Relaxed point defects in Ga7BN8 (Cm)

Each is one defect in a periodic cell, named by the atoms that it adds and removes. Nearby atoms may have rearranged, and its site needn't be the most stable one. Unless it was free, the lattice is the bulk crystal's, which may come from another functional.

Pb in place of one Ga atom (B4Ga27N32Pb, charge -1), loosely relaxed in r2SCAN:
64
Lattice="-5.0464 6.2154 5.3808 5.0464 6.2154 -5.3808 -5.0805 6.2154 -5.3913" pbc="T T T"
N -1.918 10.737 -7.964
Ga 0.051 10.81 -7.986
N -2.21 14.304 -7.945
N 0.701 9.228 -7.166
B -2.486 9.374 -7.182
Ga -2.483 12.503 -7.158
N -1.942 9.399 -5.667
N -1.764 6.226 -5.363
Ga -0.012 9.325 -5.415
Ga -4.914 9.375 -5.447
Ga -5.033 12.44 -5.395
N -1.777 12.452 -5.38
Ga -4.926 15.561 -5.341
N -4.294 7.8 -4.692
Ga -2.396 7.842 -4.54
N 0.658 7.799 -4.496
Ga 2.556 7.819 -4.46
N -4.385 10.908 -4.453
Ga -2.461 10.916 -4.466
Ga -2.466 13.977 -4.453
N -4.394 13.965 -4.45
N -4.398 17.158 -4.42
N 0.636 10.782 -4.349
N -1.777 8.008 -2.783
Ga 0.096 7.867 -2.657
Ga 0.125 4.699 -2.636
Pb -4.98 7.562 -2.608
Ga -4.995 10.889 -2.636
Ga 0.029 10.894 -2.573
N -1.908 11.154 -2.552
N -1.874 13.809 -2.563
Ga -5.008 13.939 -2.645
N -6.967 14.162 -2.587
N -1.814 4.728 -2.496
N -6.966 10.734 -2.512
N 0.968 3.148 -1.83
N 0.695 6.267 -1.769
B -7.635 9.377 -1.758
Ga -2.421 9.424 -1.777
N -4.109 12.432 -1.791
B -2.468 12.451 -1.791
Ga -2.465 3.025 -1.742
N -4.306 9.428 -1.703
N 0.893 9.405 -1.701
Ga -7.521 12.455 -1.742
B -2.487 5.644 -1.416
N -3.892 5.661 -1.434
N -1.935 12.446 -0.175
N -1.868 6.121 -0.071
N -7.026 9.354 -0.138
N -1.76 3.11 0.019
Ga -5.08 9.346 0.005
N -1.765 9.327 0.021
Ga -4.891 12.436 -0.015
Ga -4.904 6.15 0.092
N -4.384 7.789 0.912
Ga -2.453 7.785 0.899
N -4.379 10.869 0.93
Ga -2.452 10.863 0.919
Ga -2.477 4.572 1.027
Ga -7.513 10.945 0.971
Ga -4.944 7.794 2.746
N -4.319 6.236 3.593
Ga -5.028 6.238 5.345

Pb in place of one Ga atom (B4Ga27N32Pb, atomic moments summing to 0.7 μB), loosely relaxed in r2SCAN:
64
Lattice="-5.0464 6.2154 5.3808 5.0464 6.2154 -5.3808 -5.0805 6.2154 -5.3913" pbc="T T T"
N -1.885 10.76 -8.013
Ga 0.088 10.89 -8.021
N -1.93 14.164 -7.918
N 0.738 9.325 -7.178
B -2.453 9.394 -7.214
Ga -2.438 12.426 -7.126
N -1.865 9.553 -5.778
Ga -4.951 9.342 -5.405
Ga 0.041 9.354 -5.426
Ga -5.068 12.418 -5.38
N -1.747 12.466 -5.365
Ga -4.898 15.537 -5.369
N -4.639 7.718 -4.454
Ga -2.451 10.947 -4.468
N -4.387 13.95 -4.454
N -4.376 17.128 -4.457
N 0.654 7.805 -4.437
Ga 2.617 7.797 -4.45
Pb -2.442 7.863 -4.365
N -4.381 10.888 -4.446
N 0.671 10.85 -4.43
Ga -2.458 13.963 -4.45
Ga 0.097 4.666 -2.624
Ga -5.02 7.762 -2.588
Ga 0.155 7.754 -2.571
Ga -4.966 10.86 -2.627
Ga 0.084 10.874 -2.619
N -1.875 13.808 -2.557
Ga -4.973 13.987 -2.639
N -6.939 14.167 -2.568
N -1.869 4.83 -2.536
N -6.939 10.684 -2.545
N -1.886 11.047 -2.549
N -1.773 7.523 -2.22
Ga -2.43 3.102 -1.768
N 0.967 3.116 -1.783
N -4.089 6.213 -1.758
N -4.323 9.31 -1.752
N 0.968 9.336 -1.758
Ga -7.503 12.426 -1.787
N -4.103 12.43 -1.8
B -2.467 12.43 -1.773
B -2.429 6.193 -1.657
N 0.764 6.186 -1.728
B -7.53 9.327 -1.749
Ga -2.432 9.328 -1.701
N -7 9.316 -0.172
N -1.975 12.422 -0.211
N -1.936 6.168 -0.085
N -6.769 12.339 -0.052
N -1.786 3.115 0.006
Ga -4.874 6.22 0.019
Ga -5.056 9.321 -0.001
Ga -4.852 12.423 -0.012
Ga -0.038 12.389 -0.033
N -1.737 9.338 0.052
N -4.363 7.805 0.94
Ga -2.434 7.801 0.939
N -4.377 10.846 0.936
Ga -7.497 10.887 0.935
Ga -2.454 10.862 0.911
Ga -2.452 4.607 0.974
Ga -4.947 7.773 2.756
N -4.31 6.216 3.621

Pb in place of one Ga atom (B8Ga55N64Pb, charge +1), loosely relaxed in r2SCAN:
128
Lattice="-10.1269 -6.2154 -0.0104 10.1269 -6.2154 0.0104 0.0341 -6.2154 10.7721" pbc="T T T"
N -1.787 -9.313 0.007
N 3.313 -6.194 0.011
Ga 5.24 -6.205 0.016
N -1.765 -3.105 0.017
Ga 0.163 -3.11 0.012
N 0.5 -10.9 0.949
Ga -2.457 -10.84 0.933
Ga -7.519 -7.807 0.929
Ga -2.454 -7.802 0.943
N 0.675 -7.738 0.947
Ga 2.6 -7.669 0.942
N 0.674 -4.689 0.948
Ga 2.608 -4.692 0.938
N -4.423 -4.628 0.942
Ga -2.457 -4.623 0.933
N 0.68 -1.518 0.946
Pb 2.63 -10.898 0.956
N -4.379 -7.81 0.953
N 5.747 -7.784 0.961
Ga 7.676 -7.798 0.951
N 5.743 -4.629 0.956
Ga -4.965 -10.878 2.766
Ga 0.042 -10.874 2.819
N -1.9 -10.7 2.844
N -1.871 -7.949 2.836
N 8.258 -7.94 2.846
Ga -10.028 -7.771 2.763
Ga -4.962 -7.771 2.771
Ga 0.095 -7.77 2.773
Ga 5.164 -7.76 2.778
N -6.939 -7.589 2.831
N 3.188 -7.594 2.838
N 3.188 -4.838 2.836
Ga -4.894 -4.66 2.804
Ga 0.094 -4.656 2.769
N -1.882 -4.485 2.832
N 3.249 -11.061 3.016
Ga -2.439 -12.435 3.642
N 0.972 -12.426 3.618
Ga -7.495 -9.331 3.633
N -4.101 -9.322 3.615
B -2.47 -9.321 3.638
N 0.746 -9.325 3.637
N 6.04 -9.309 3.63
B 7.674 -9.316 3.645
N -4.307 -6.229 3.645
Ga -2.418 -6.223 3.643
N 0.965 -6.214 3.616
B 2.599 -6.208 3.638
N 5.801 -6.214 3.647
N 0.743 -3.107 3.638
B 2.607 -12.454 3.687
Ga 2.628 -9.281 3.699
N 3.132 -12.447 5.246
N -1.935 -9.321 5.214
N 8.196 -9.321 5.223
N 3.128 -6.217 5.216
N -1.738 -12.428 5.401
Ga 0.185 -12.43 5.408
N -6.801 -9.327 5.393
Ga -4.875 -9.325 5.398
Ga 0.009 -9.321 5.396
N 3.336 -9.319 5.433
Ga 5.261 -9.319 5.418
Ga 10.139 -9.324 5.397
Ga -5.044 -6.221 5.393
N -1.732 -6.213 5.405
Ga 0.19 -6.213 5.403
Ga 5.076 -6.214 5.394
N 0.694 -14.017 6.33
Ga 2.622 -14.028 6.318
Ga -2.431 -13.948 6.317
N -4.367 -10.908 6.327
Ga -2.435 -10.91 6.318
N 5.762 -10.907 6.338
Ga 7.693 -10.91 6.328
Ga -7.499 -10.843 6.305
N 0.699 -10.845 6.331
Ga 2.629 -10.846 6.333
N 0.697 -7.798 6.332
Ga 2.626 -7.8 6.325
N -4.361 -7.742 6.325
Ga -2.432 -7.733 6.317
N 5.766 -7.733 6.337
N 0.699 -4.63 6.334
Ga -4.945 -13.991 8.141
Ga 0.111 -13.973 8.146
Ga -10.017 -10.877 8.139
Ga -4.941 -10.872 8.143
Ga -4.944 -7.766 8.137
Ga 0.114 -7.767 8.15
N 3.207 -14.144 8.197
N -1.855 -13.807 8.218
N -1.85 -11.051 8.217
N 8.268 -11.051 8.23
Ga 0.119 -10.88 8.151
Ga 5.176 -10.872 8.157
N -6.919 -10.696 8.216
N 3.205 -10.704 8.223
N 3.209 -7.961 8.209
N -1.854 -7.59 8.217
Ga -2.423 -15.535 9.008
N 0.984 -15.535 9
B 2.621 -15.507 8.973
Ga -7.479 -12.458 8.953
N -4.069 -12.43 8.983
B -2.437 -12.428 9.008
N 0.759 -12.431 9.027
Ga 2.649 -12.424 9.02
N 6.042 -12.43 9.002
B 7.674 -12.43 9.019
N -4.289 -9.319 9
Ga -2.399 -9.32 9.01
N 0.983 -9.321 9.003
B 2.618 -9.332 9.016
N 5.818 -9.321 9.027
N 0.763 -6.21 9.027
N 3.198 -15.398 10.512
N -1.927 -12.426 10.6
N 8.186 -12.435 10.602
N 3.151 -9.345 10.595
N -6.725 -12.579 10.697
Ga -4.972 -9.284 10.745
Ga -0.017 -6.253 10.747
Ga 0.149 -15.497 10.757
Ga -4.794 -12.458 10.764
Ga 0.023 -12.421 10.77
Ga 5.099 -9.329 10.776
